Relaxed structures from a DFT study of an O vacancy near the interface of SiO2 on Si(111)

They can include metastable forms and reference structures, such as a clean host or a free molecule. Learned potentials proposed many of the starting structures, and made any amorphous part.

A periodic cell (H12O169Si364), relaxed in HSE06:
545
Lattice="11.5491 13.3358 0 -11.5491 13.3358 0 -0.2515 0.7446 30.4363" pbc="T T T"
Si -2.044 16.977 0.413
Si -2.019 3.627 0.561
Si -3.935 13.569 0.631
Si -0.137 13.673 0.647
Si -0.13 0.283 0.702
Si 0.016 6.911 0.733
Si 3.746 6.943 0.739
Si -5.95 10.349 0.687
Si -1.968 10.276 0.672
Si 1.833 10.29 0.724
Si 5.586 10.344 0.699
Si 7.585 13.551 0.655
Si 1.932 16.822 0.75
Si 0.01 20.245 0.725
Si 3.746 20.276 0.735
Si -1.982 23.595 0.674
Si 1.839 23.623 0.729
Si 1.933 3.458 0.754
Si -3.938 6.864 0.849
Si -7.788 13.734 0.798
Si 3.74 13.747 0.767
Si -5.897 16.948 0.823
Si 5.661 16.945 0.83
Si -3.934 20.208 0.866
Si -3.964 9.181 1.347
Si -0.108 2.509 1.449
Si 7.573 9.183 1.366
Si -9.716 12.528 1.449
Si 1.813 12.544 1.41
Si -3.906 15.829 1.359
Si 7.634 15.809 1.402
Si -0.131 15.888 1.401
Si 1.886 5.729 1.483
Si -1.947 5.811 1.486
Si -0.069 9.148 1.494
Si -7.803 9.164 1.513
Si 3.734 9.165 1.525
Si -5.875 12.543 1.486
Si -2.009 12.497 1.457
Si 5.642 12.542 1.495
Si 9.519 12.475 1.472
Si -1.947 19.129 1.452
Si 1.883 19.081 1.491
Si -0.07 22.481 1.487
Si -5.894 19.166 1.582
Si 5.655 19.165 1.582
Si 3.798 15.853 1.748
Si -7.744 15.848 1.761
Si -3.939 9.168 3.75
Si -0.089 2.497 3.824
Si -1.971 5.808 3.84
Si 1.863 5.782 3.848
Si -0.081 9.15 3.843
Si 7.605 9.166 3.761
Si -9.713 12.504 3.818
Si -5.861 12.51 3.843
Si -2.006 12.495 3.815
Si 1.826 12.514 3.79
Si 9.533 12.484 3.828
Si -3.905 15.824 3.759
Si 7.635 15.814 3.789
Si -0.1 15.852 3.789
Si -1.97 19.132 3.817
Si -0.082 22.482 3.837
Si -7.781 9.16 3.86
Si 3.761 9.161 3.868
Si 5.672 12.508 3.85
Si 1.862 19.124 3.852
Si -5.873 19.166 3.912
Si 5.677 19.166 3.912
Si -7.767 15.831 4.048
Si 3.778 15.832 4.037
Si -3.915 4.704 4.599
Si -0.066 4.701 4.648
Si -2.022 8.048 4.593
Si 1.842 8.022 4.614
Si -5.842 8.069 4.629
Si 5.701 8.067 4.633
Si -7.789 11.393 4.624
Si -3.931 11.376 4.592
Si -0.081 11.385 4.602
Si 3.742 11.397 4.622
Si 7.605 11.373 4.601
Si -2.002 14.719 4.599
Si 1.805 14.715 4.639
Si 9.545 14.708 4.612
Si -3.913 18.04 4.591
Si -0.068 18.041 4.645
Si -2.022 21.374 4.58
Si 1.844 21.363 4.612
Si -0.084 24.713 4.606
Si 3.771 4.729 4.727
Si -9.732 14.705 4.663
Si -5.805 14.714 4.657
Si 5.731 14.71 4.67
Si 3.77 18.064 4.722
Si -3.915 4.711 6.958
Si -0.068 4.707 6.996
Si -2.011 8.046 6.964
Si 1.848 8.032 6.968
Si -5.842 8.06 6.985
Si 5.705 8.058 6.988
Si -7.783 11.384 6.986
Si -3.923 11.37 6.958
Si -0.083 11.38 6.961
Si 3.758 11.386 6.984
Si 7.62 11.367 6.963
Si -9.722 14.7 7.017
Si -5.822 14.704 7.005
Si -2.002 14.713 6.964
Si 1.821 14.704 7
Si 5.719 14.702 7.013
Si 9.545 14.707 6.973
Si -3.913 18.046 6.953
Si -0.07 18.044 6.993
Si 3.774 18.055 7.048
Si -2.011 21.375 6.956
Si 1.848 21.37 6.965
Si -0.085 24.711 6.964
Si 3.775 4.719 7.052
Si 1.832 10.256 7.747
Si 1.835 23.592 7.746
Si -0.098 0.249 7.786
Si -2.001 3.597 7.751
Si 1.846 3.593 7.791
Si -3.927 6.932 7.768
Si -0.077 6.938 7.757
Si 3.779 6.948 7.78
Si -5.849 10.28 7.768
Si -1.999 10.267 7.76
Si 5.693 10.279 7.768
Si -7.77 13.605 7.779
Si -3.908 13.583 7.769
Si -0.098 13.589 7.783
Si 3.768 13.607 7.778
Si 7.635 13.58 7.771
Si -5.825 16.935 7.76
Si -2 16.935 7.753
Si 1.844 16.929 7.785
Si 5.721 16.935 7.762
Si -3.927 20.266 7.767
Si -0.077 20.273 7.756
Si 3.778 20.284 7.775
Si -2.003 23.596 7.757
Si -1.998 3.601 10.099
Si 1.852 3.594 10.136
Si -3.926 6.934 10.133
Si -0.062 6.937 10.116
Si 3.784 6.933 10.126
Si 1.829 10.246 10.102
Si -5.846 10.273 10.127
Si -1.994 10.269 10.128
Si 5.701 10.272 10.127
Si -7.771 13.602 10.146
Si -3.916 13.58 10.123
Si -0.098 13.584 10.143
Si 3.772 13.603 10.146
Si 7.629 13.577 10.121
Si 11.45 13.581 10.142
Si -5.816 16.932 10.104
Si -1.998 16.938 10.103
Si 1.85 16.93 10.132
Si 5.73 16.931 10.105
Si -3.925 20.267 10.134
Si -0.064 20.271 10.117
Si 3.779 20.27 10.12
Si -1.997 23.6 10.125
Si 1.828 23.58 10.101
Si -0.088 2.482 10.884
Si -1.984 5.829 10.881
Si 1.864 5.819 10.911
Si -0.086 9.144 10.944
Si -7.783 9.159 10.876
Si -3.915 9.166 10.912
Si 3.766 9.159 10.879
Si -9.71 12.46 10.88
Si -5.841 12.487 10.934
Si 1.838 12.46 10.886
Si 5.704 12.487 10.93
Si -3.901 15.803 10.89
Si -0.087 15.82 10.889
Si 7.647 15.8 10.884
Si -7.745 15.85 10.888
Si 3.801 15.85 10.889
Si -5.851 19.14 10.914
Si 5.693 19.143 10.907
Si -1.985 19.164 10.89
Si 1.862 19.153 10.912
Si -3.917 22.498 10.913
Si -0.088 22.478 10.944
Si -2.018 12.478 10.963
Si 9.528 12.475 10.958
Si -0.08 2.483 13.225
Si -1.965 5.831 13.226
Si 3.763 9.153 13.218
Si -9.718 12.441 13.225
Si 1.834 12.441 13.234
Si -3.884 15.797 13.24
Si -0.079 15.82 13.231
Si 7.664 15.793 13.231
Si -7.727 15.875 13.234
Si 3.819 15.874 13.236
Si -1.966 19.166 13.24
Si 3.76 22.488 13.215
Si 1.879 5.815 13.271
Si -0.097 9.132 13.323
Si -3.908 9.167 13.273
Si -5.843 12.487 13.3
Si -2.04 12.484 13.339
Si 5.703 12.485 13.296
Si 9.505 12.482 13.332
Si -5.853 19.125 13.276
Si 1.875 19.148 13.275
Si 5.689 19.129 13.265
Si -3.909 22.497 13.276
Si -0.101 22.466 13.323
Si -9.659 14.705 13.832
Si 1.89 14.704 13.845
Si -3.881 4.693 13.925
Si -5.852 8.043 13.937
Si 5.697 8.04 13.945
Si -0.051 4.701 14.017
Si -7.781 11.356 14.023
Si 3.772 11.354 14.033
Si -5.827 14.737 14.03
Si 5.721 14.736 14.024
Si -3.876 18.026 13.956
Si -0.054 18.035 14.033
Si -2.034 8.011 14.127
Si 1.87 8.033 14.053
Si -0.113 11.37 14.078
Si -1.971 14.723 14.118
Si 9.577 14.719 14.112
Si -2.035 21.347 14.143
Si 1.865 21.367 14.052
Si -0.116 24.705 14.07
Si -3.957 11.355 14.183
Si 7.589 11.351 14.176
Si -7.776 18.062 14.178
Si 3.772 18.061 14.18
Si -9.614 14.679 16.112
Si 1.935 14.677 16.128
Si 7.698 17.991 16.237
Si -5.855 8.039 16.251
Si 5.694 8.032 16.26
Si -3.84 17.984 16.277
Si -0.014 4.709 16.363
Si 1.886 8.032 16.407
Si -7.812 11.338 16.368
Si 3.747 11.335 16.382
Si -0.165 11.358 16.439
Si -5.826 14.745 16.377
Si 5.725 14.741 16.369
Si -0.02 18.041 16.383
Si 1.875 21.364 16.407
Si -0.174 24.695 16.43
Si -2.068 7.944 16.521
Si -1.936 14.742 16.51
Si 9.613 14.738 16.505
Si -2.074 21.282 16.545
Si -3.999 11.33 16.602
Si 7.543 11.324 16.592
Si -7.772 18.067 16.62
Si 3.777 18.066 16.624
Si -7.747 13.58 17.023
Si 3.807 13.58 17.032
Si 1.824 3.449 17.14
Si -4.095 6.788 17.141
Si 1.779 10.267 17.107
Si -11.466 13.621 17.06
Si 0.076 13.622 17.07
Si 5.809 16.976 17.148
Si 1.766 23.602 17.097
Si -1.926 3.676 17.228
Si -0.033 6.923 17.167
Si -3.926 13.639 17.176
Si 7.623 13.629 17.165
Si 1.823 16.785 17.155
Si -5.746 16.979 17.165
Si -4.102 20.121 17.167
Si -0.041 20.254 17.188
Si 3.86 7.044 17.31
Si 5.567 10.138 17.286
Si -5.987 10.152 17.264
Si -2.057 10.162 17.304
Si -1.914 17 17.283
Si 3.858 20.386 17.297
Si -2.067 23.509 17.312
H -7.812 13.616 18.502
H 3.751 13.623 18.511
O -10.973 13.793 18.634
O 1.538 2.996 18.718
O -4.633 6.469 18.691
O 1.691 10.287 18.74
O 0.539 13.808 18.652
O 1.532 16.335 18.734
O -4.658 19.811 18.714
O 1.649 23.625 18.729
O 7.453 13.821 18.791
O -4.086 13.861 18.801
O -5.433 17.226 18.775
O 6.155 17.214 18.752
O -1.81 3.914 18.865
O 4.152 7.422 18.915
O -6.292 9.845 18.877
O 5.287 9.811 18.901
O -2.008 9.947 18.949
O -1.773 17.205 18.927
O 4.147 20.779 18.897
O -2.042 23.335 18.962
Si 0.196 6.811 19.496
Si -10.328 14.971 19.54
Si 0.212 20.13 19.517
Si 1.198 14.979 19.557
Si 6.574 18.512 19.635
Si -4.982 18.513 19.66
Si -6.992 8.722 19.843
H 1.293 19.175 19.846
H 1.235 5.822 19.86
Si 4.585 8.689 19.872
O -1.262 6.264 20.046
O 0.65 8.265 20.111
O -3.536 11.687 20.113
O -1.21 19.539 20.11
O 0.63 21.599 20.119
Si -2.012 4.822 20.202
Si 1.664 9.54 20.163
O 7.948 11.683 20.203
Si -3.501 13.293 20.178
Si 8.041 13.291 20.18
Si 1.633 22.882 20.153
O 9.565 13.771 20.347
O 2.541 14.437 20.271
O -8.981 14.453 20.266
Si -2.002 18.119 20.263
O -3.604 4.922 20.445
Si -2.625 10.383 20.377
O -2.004 13.826 20.4
O -3.596 18.256 20.431
Si -2.655 23.725 20.405
O 3.192 9.173 20.538
O 3.164 22.524 20.517
O 0.147 1.901 20.709
O 0.139 15.258 20.739
O -6.188 18.694 20.736
O 5.327 18.709 20.66
O 5.586 8.423 21.146
O -5.993 8.481 21.117
O -3.543 9.25 21.06
O -3.524 22.548 21.079
O 1.16 10.621 21.241
O 1.136 23.964 21.233
O -1.453 10.706 21.414
O -4.362 13.806 21.405
O 7.227 13.918 21.389
Si 10.667 14.22 21.429
O -1.474 24.054 21.431
O -1.418 4.144 21.52
Si -0.877 14.235 21.471
O 4.762 14.725 21.553
O -6.773 14.752 21.581
O -1.522 17.464 21.645
Si -8.371 14.818 21.708
Si 3.167 14.801 21.706
O -0.111 12.889 21.919
O -0.119 26.229 21.93
Si -4.823 9.146 22.044
Si -0.082 11.279 22.014
Si -0.097 24.619 22.019
Si 6.769 9.056 22.089
O -8.825 16.312 22.144
O 2.713 16.293 22.149
Si 5.207 18.828 22.269
Si -5.515 14.204 22.415
Si 6.027 14.196 22.39
Si -6.28 18.788 22.35
O 1.504 6.837 22.571
O -5.248 10.599 22.61
O 10.052 15.103 22.646
O 1.411 20.115 22.583
O -4.899 6.074 22.674
O 6.332 10.486 22.692
O -1.459 15.083 22.728
O 4.041 6.41 22.835
O -8.908 13.79 22.846
O -4.801 19.288 22.759
O 3.963 19.759 22.758
Si -1.107 3.337 22.868
H 0.714 7.248 22.918
O 2.65 13.775 22.854
H 0.616 20.501 22.948
Si -1.124 16.663 22.977
O 5.147 17.41 23.04
O -6.386 17.384 23.143
O 0.431 3.461 23.245
O 5.604 12.879 23.182
O -5.984 12.951 23.284
O 0.432 16.848 23.252
O -4.427 8.383 23.437
O -4.919 15.289 23.436
Si 1.992 3.398 23.531
O 6.537 15.267 23.469
Si 1.99 16.733 23.536
O -4.328 21.599 23.455
Si 2.62 6.337 23.633
O 0.02 10.839 23.55
Si 2.577 19.663 23.612
O 0.015 24.174 23.552
Si -5.517 11.546 23.884
Si 6.049 11.518 23.889
Si -4.513 6.874 24.004
O -1.864 3.984 24.122
O 2.466 4.808 24.091
O 2.494 18.135 24.096
Si -4.428 20.108 24.086
Si -5.521 16.548 24.22
Si 5.973 16.595 24.159
O -1.818 17.237 24.314
Si -9.285 14.043 24.408
Si 2.263 14.037 24.411
O -3.122 6.301 24.627
O -10.799 13.594 24.684
O 0.751 13.579 24.677
O -9.217 15.631 24.661
O 2.316 15.625 24.663
O -6.737 11.038 24.804
O 4.82 11.059 24.819
O 7.219 17.367 24.802
O -3.083 19.53 24.821
O -4.224 11.735 24.854
O 7.326 11.764 24.867
H -1.696 13.081 24.876
H 9.858 13.083 24.871
O -4.293 17.289 24.942
O 2.393 7.147 25.027
Si 0.721 10.582 24.968
O 2.298 10.889 24.963
O 2.38 20.487 25.002
Si 0.717 23.912 24.967
O 2.296 24.207 24.959
Si -2.91 4.737 25.061
O -5.709 19.901 25.084
O 5.811 19.948 25.053
O 0.595 9.018 25.294
O -8.245 13.242 25.347
Si -2.862 17.957 25.316
O 0.579 22.349 25.296
O 3.312 13.256 25.357
O -6.532 16.123 25.405
O 4.978 16.247 25.379
Si -8.007 11.66 25.584
Si 3.546 11.672 25.594
Si -0.447 13.054 25.632
Si -0.445 26.389 25.632
O 0 11.541 26.049
O 0.004 24.876 26.047
Si 1.478 7.934 26.098
Si 1.474 21.266 26.086
Si -4.028 11.965 26.448
Si 7.53 11.987 26.46
O -2.464 4.639 26.612
Si 5.741 19.618 26.641
Si -5.831 19.559 26.665
O -4.083 13.529 26.832
O 7.503 13.551 26.849
O -2.621 11.309 26.908
O 8.933 11.309 26.905
O -0.597 13.971 26.94
Si 5.075 16.623 26.944
O 0.346 7.136 26.964
O 10.938 13.953 26.951
Si -6.507 16.546 26.961
O 0.349 20.455 26.951
O -5.798 18.001 27.071
O 5.814 18.062 27.055
O -4.513 7.061 27.163
O 2.47 8.59 27.198
O -7.79 11.45 27.176
O 3.76 11.456 27.185
O -4.514 20.274 27.217
O 2.463 21.917 27.19
O 4.357 6.796 27.275
O -5.193 11.224 27.253
O 6.362 11.262 27.274
O 4.366 20.146 27.265
O -3.174 15.812 27.616
O -0.722 16.541 27.606
O -7.971 16.643 27.602
O 3.627 16.709 27.623
O 5.892 15.472 27.714
Si -2.242 17.128 27.659
O -0.637 3.136 27.805
O -0.921 9.379 27.788
O -5.711 15.417 27.785
O 8.457 15.758 27.823
O -0.927 22.698 27.782
Si -2.143 3.708 27.897
Si -4.279 14.699 27.925
O -10.014 15.087 27.947
O 1.504 15.231 27.885
Si 3.763 8.084 28.024
O 4.892 9.228 28.015
Si -6.541 10.833 28.005
Si 5.013 10.834 28.005
Si 7.276 14.697 27.964
Si -0.094 15.087 27.976
O -2.075 20.36 28.036
Si 3.751 21.414 28.028
Si -0.061 1.643 28.052
O -2.081 7.059 28.084
Si -0.643 7.794 28.072
O -6.681 9.232 28.053
Si -2.235 10.282 28.094
Si -0.642 21.114 28.057
Si -2.249 23.596 28.076
O -3.482 22.548 28.192
Si -3.573 7.639 28.301
O -3.471 9.248 28.273
Si -3.567 20.943 28.293
Si -8.901 15.962 28.717
Si 2.646 16.028 28.695
O -2.403 17.771 29.178
O -2.328 4.434 29.337
O -4.147 14.129 29.427
O -0.518 14.568 29.447
O -0.495 1.071 29.497
O -0.003 7.627 29.538
O 3.392 7.695 29.534
O -2.062 11.109 29.465
O 5.062 11.339 29.526
O -6.472 11.367 29.516
O 7.281 14.084 29.454
O -0.016 20.945 29.527
O 3.369 21.004 29.53
O -2.104 24.399 29.464
O 1.952 3.808 29.598
O -8.069 14.914 29.638
O 3.433 14.935 29.606
O 1.964 17.209 29.589
O -4.258 7.225 29.685
H 1.599 10.975 29.67
O -4.226 20.583 29.7
H 1.602 24.334 29.674
H -6.327 17.718 29.782
H 5.259 17.708 29.786
